Relaxed structures: I4/mmm WSi2(001) on Pnma LaInO3(100)

9 cells of WSi2(001) on 2 of LaInO3(100), with [1-30] along [01-1]; the film is strained by +4.4% and −2.3% in the plane and −0.3% along its normal. The learned potential PET-MAD placed the film on the substrate, for up to three pairs of terminations. DFT then relaxed up to 6 Å on each side of the interface, with the rest of the substrate held and the rest of the film rigid, and the same atoms of each slab alone.

The interface (28 In, 28 La, 84 O, 54 Si and 27 W atoms), relaxed in r2SCAN+rVV10:
221
Lattice="5.7234 8.2268 0 -5.7234 8.2268 0 0 0 44.8" pbc="T T F"
O -1.945 3.973 6.654
O -1.944 8.369 6.655
O 3.78 8.369 6.655
O -1.945 12.199 6.654
O 0.653 2.057 7.247
O 0.653 10.284 7.247
La -2.712 6.172 7.314
La 3.011 6.172 7.314
In -0.087 4.004 7.595
In -0.085 8.337 7.596
In 5.638 8.337 7.596
In -0.087 12.231 7.595
O -0.41 6.168 7.689
La -2.792 10.286 7.719
La 2.931 10.286 7.719
O -0.41 14.395 7.689
O 1.694 4.598 8.662
O -4.031 7.744 8.662
O 1.693 7.744 8.662
O 1.694 12.825 8.662
O -1.068 3.676 9.445
O -1.064 8.655 9.449
O 4.659 8.655 9.449
O -1.068 11.902 9.445
La 0.122 6.171 10.142
La 0.122 14.398 10.142
O -3.508 10.283 10.181
O 2.215 10.283 10.181
In 2.839 4.093 10.481
In -2.885 8.248 10.48
In 2.839 8.248 10.48
In 2.838 12.319 10.481
O -2.259 6.17 10.651
O 3.464 6.17 10.651
La -0.087 2.055 10.856
La -0.087 10.282 10.856
O 1.121 4.61 11.681
O -4.603 7.731 11.681
O 1.121 7.731 11.681
O 1.121 12.836 11.681
O -1.741 3.617 12.293
O -1.741 8.723 12.293
O 3.982 8.723 12.293
O -1.741 11.844 12.293
O 0.654 2.057 13.202
La -2.951 6.17 13.154
La 2.772 6.17 13.154
O 0.654 10.284 13.202
In 0 0 13.472
In 0 4.113 13.472
In 0 8.227 13.472
In 0 12.34 13.472
O -0.654 6.17 13.743
O -0.654 14.397 13.743
La -2.772 10.284 13.79
La 2.951 10.283 13.79
O 1.741 4.61 14.651
O -3.982 7.731 14.651
O 1.741 7.731 14.651
O 1.741 12.836 14.651
O -1.121 3.617 15.263
O -1.121 8.723 15.263
O 4.603 8.723 15.263
O -1.121 11.844 15.263
La 0.089 6.17 16.124
La 0.089 14.397 16.124
O -3.516 10.283 16.172
O 2.208 10.284 16.172
In -2.862 4.113 16.442
In 2.862 4.113 16.442
In -2.862 8.227 16.442
In 2.862 8.227 16.442
O -2.208 6.17 16.713
O 3.516 6.17 16.713
La -0.089 2.057 16.761
La -0.089 10.284 16.761
O 1.121 4.61 17.622
O -4.603 7.731 17.622
O 1.121 7.731 17.622
O 1.121 12.836 17.622
O -1.741 3.617 18.234
O -1.741 8.723 18.234
O 3.982 8.723 18.234
O -1.741 11.844 18.234
O 0.654 2.057 19.142
La -2.951 6.17 19.095
La 2.772 6.17 19.095
O 0.654 10.284 19.142
In 0 0 19.413
In 0 4.113 19.413
In 0 8.227 19.413
In 0 12.34 19.413
O -0.654 6.17 19.683
La -2.772 10.284 19.731
La 2.951 10.283 19.731
O -0.654 14.397 19.683
O 1.741 4.61 20.592
O -3.982 7.731 20.592
O 1.741 7.731 20.592
O 1.741 12.836 20.592
O -1.147 3.562 21.125
O -1.169 8.713 21.142
O 4.577 8.645 21.194
O -1.132 11.836 21.182
La 0.132 6.136 22.083
La 0.103 14.433 22.109
O 2.273 10.315 22.219
In -2.828 4.158 22.327
In -2.854 8.217 22.319
O -3.429 10.306 22.293
In 2.897 4.164 22.409
In 2.865 8.201 22.409
O -2.187 6.181 22.547
La -0.085 10.174 22.638
La -0.113 1.978 22.696
O 3.56 6.166 22.773
O -4.56 7.736 23.483
O 1.131 7.679 23.51
O 1.167 4.65 23.709
O 1.275 12.945 23.812
O -1.519 3.73 23.969
O -1.605 11.792 24.108
O -1.696 8.504 24.24
O 4.028 8.754 24.171
O 0.624 10.24 24.815
La -2.916 6.409 24.866
O 0.478 1.994 24.971
La 2.452 6.301 25.065
La -3.033 10.233 25.194
La 2.817 10.61 25.305
In -0.051 12.297 25.449
In -0.098 4.027 25.595
In 5.237 8.465 25.957
In -0.103 8.714 26.022
O 0.054 6.479 26.213
O -1.064 14.155 26.19
O 1.987 4.176 26.322
O -2.376 4.695 26.347
O -4.148 7.823 26.307
O 2.346 8.418 26.311
Si -0.655 2.398 27.849
Si 0.142 6.603 27.928
Si -1.84 9.53 27.921
Si 0.688 11.517 27.865
Si -1.126 14.064 27.887
Si 2.034 4.088 27.986
Si -2.464 4.801 27.994
Si -4.213 7.774 27.98
Si 2.589 8.485 27.951
W 4.884 8.156 29.083
W 0.394 9.023 29.149
W 2.902 10.832 29.239
W -1.496 11.802 29.226
W -0.233 4.508 29.295
W 2.365 6.306 29.279
W -2.115 7.203 29.283
W -4.096 10.021 29.258
W 1.08 13.667 29.264
Si -0.575 2.196 30.462
Si 1.994 4.045 30.532
Si -2.44 4.934 30.536
Si 0.129 6.77 30.512
Si -4.365 7.699 30.513
Si 2.643 8.574 30.502
Si -1.837 9.522 30.468
Si 0.706 11.345 30.473
Si -1.146 14.098 30.497
Si -0.227 4.485 31.826
Si 2.322 6.31 31.82
Si -2.138 7.23 31.816
Si 4.862 8.149 31.804
Si 0.405 9.059 31.807
Si -4.047 9.982 31.804
Si 2.948 10.883 31.812
Si -1.498 11.802 31.807
Si 1.051 13.627 31.816
W -0.545 2.203 33.112
W 1.999 4.031 33.112
W -2.453 4.946 33.112
W 0.091 6.774 33.112
W -4.361 7.688 33.112
W 2.635 8.602 33.112
W -1.817 9.516 33.112
W 0.727 11.344 33.112
W -1.181 14.086 33.112
Si -0.227 4.487 34.392
Si 2.317 6.315 34.392
Si -2.135 7.229 34.392
Si 4.861 8.143 34.392
Si 0.409 9.057 34.392
Si -4.043 9.971 34.392
Si 2.953 10.885 34.392
Si -1.499 11.799 34.392
Si 1.045 13.628 34.392
Si -0.541 2.202 35.693
Si 2.003 4.03 35.693
Si -2.448 4.945 35.693
Si 0.095 6.773 35.693
Si -4.356 7.687 35.693
Si 2.639 8.601 35.693
Si -1.813 9.515 35.693
Si 0.731 11.343 35.693
Si -1.177 14.085 35.693
W -0.224 4.489 36.94
W 2.32 6.317 36.94
W -2.131 7.231 36.94
W 4.864 8.146 36.94
W 0.412 9.06 36.94
W -4.039 9.974 36.94
W 2.956 10.888 36.94
W -1.495 11.802 36.94
W 1.048 13.63 36.94
Si -0.539 2.203 38.202
Si 2.005 4.032 38.202
Si -2.447 4.946 38.202
Si 0.097 6.774 38.202
Si -4.355 7.688 38.202
Si 2.641 8.602 38.202
Si -1.811 9.516 38.202
Si 0.733 11.344 38.202
Si -1.175 14.087 38.202

The strained slab of I4/mmm WSi2(001) alone (54 Si and 27 W atoms), relaxed in r2SCAN+rVV10:
81
Lattice="5.7234 8.2268 0 -5.7234 8.2268 0 0 0 24" pbc="T T F"
Si -0.526 2.2 6.9
Si 2.017 4.028 6.9
Si -2.434 4.942 6.9
Si 0.11 6.77 6.9
Si -4.342 7.684 6.9
Si 2.653 8.598 6.9
Si -1.798 9.512 6.9
Si 0.745 11.341 6.9
Si -1.162 14.083 6.9
W -0.208 4.485 8.144
W 2.335 6.313 8.144
W -2.116 7.227 8.144
W 4.879 8.141 8.144
W 0.427 9.055 8.144
W -4.024 9.969 8.144
W 2.971 10.883 8.144
W -1.48 11.797 8.144
W 1.063 13.626 8.144
Si -0.526 2.2 9.404
Si 2.017 4.028 9.404
Si -2.434 4.942 9.404
Si 0.11 6.77 9.404
Si -4.342 7.684 9.404
Si 2.653 8.598 9.404
Si -1.798 9.512 9.404
Si 0.745 11.341 9.404
Si -1.162 14.083 9.404
Si -0.209 4.485 10.703
Si 2.334 6.313 10.703
Si -2.117 7.227 10.703
Si 4.878 8.141 10.703
Si 0.427 9.055 10.703
Si -4.025 9.97 10.703
Si 2.97 10.884 10.703
Si -1.481 11.798 10.703
Si 1.062 13.626 10.703
W -0.527 2.2 12
W 2.017 4.028 12
W -2.435 4.942 12
W 0.109 6.771 12
W -4.343 7.685 12
W 2.652 8.599 12
W -1.799 9.513 12
W 0.745 11.341 12
W -1.163 14.083 12
Si -0.209 4.484 13.28
Si 2.335 6.312 13.28
Si -2.117 7.226 13.28
Si 4.878 8.14 13.28
Si 0.427 9.054 13.28
Si -4.025 9.968 13.28
Si 2.971 10.882 13.28
Si -1.481 11.796 13.28
Si 1.063 13.624 13.28
Si -0.523 2.199 14.58
Si 2.021 4.027 14.58
Si -2.431 4.941 14.58
Si 0.113 6.77 14.58
Si -4.338 7.684 14.58
Si 2.657 8.598 14.58
Si -1.795 9.512 14.58
Si 0.749 11.34 14.58
Si -1.159 14.082 14.58
W -0.206 4.486 15.827
W 2.338 6.314 15.827
W -2.113 7.228 15.827
W 4.882 8.143 15.827
W 0.43 9.057 15.827
W -4.021 9.971 15.827
W 2.974 10.885 15.827
W -1.477 11.799 15.827
W 1.066 13.627 15.827
Si -0.521 2.2 17.09
Si 2.023 4.029 17.09
Si -2.429 4.943 17.09
Si 0.115 6.771 17.09
Si -4.337 7.685 17.09
Si 2.659 8.599 17.09
Si -1.793 9.513 17.09
Si 0.751 11.341 17.09
Si -1.157 14.084 17.09
